Relaxed surfaces of LuOI (P4/nmm)

Miller indices refer to the conventional cell with roughly a = 3.9 Å, c = 9.4 Å. A slab's termination, or an adsorbate's site, needn't be the most stable one. Unless it was free, the lattice is the bulk crystal's, which may come from another functional.

A (001) slab (4 I, 4 Lu and 4 O atoms), relaxed in r2SCAN:
12
Lattice="3.8583 0 0 0 3.8583 0 0 0 30.6662" pbc="T T F"
I 2.894 2.894 7.62
Lu 0.965 0.965 9.518
O 2.894 0.965 10.579
O 0.965 2.894 10.579
Lu 2.894 2.894 11.64
I 0.965 0.965 13.538
I 2.894 2.894 17.128
Lu 0.965 0.965 19.027
O 2.894 0.965 20.087
O 0.965 2.894 20.087
Lu 2.894 2.894 21.148
I 0.965 0.965 23.046
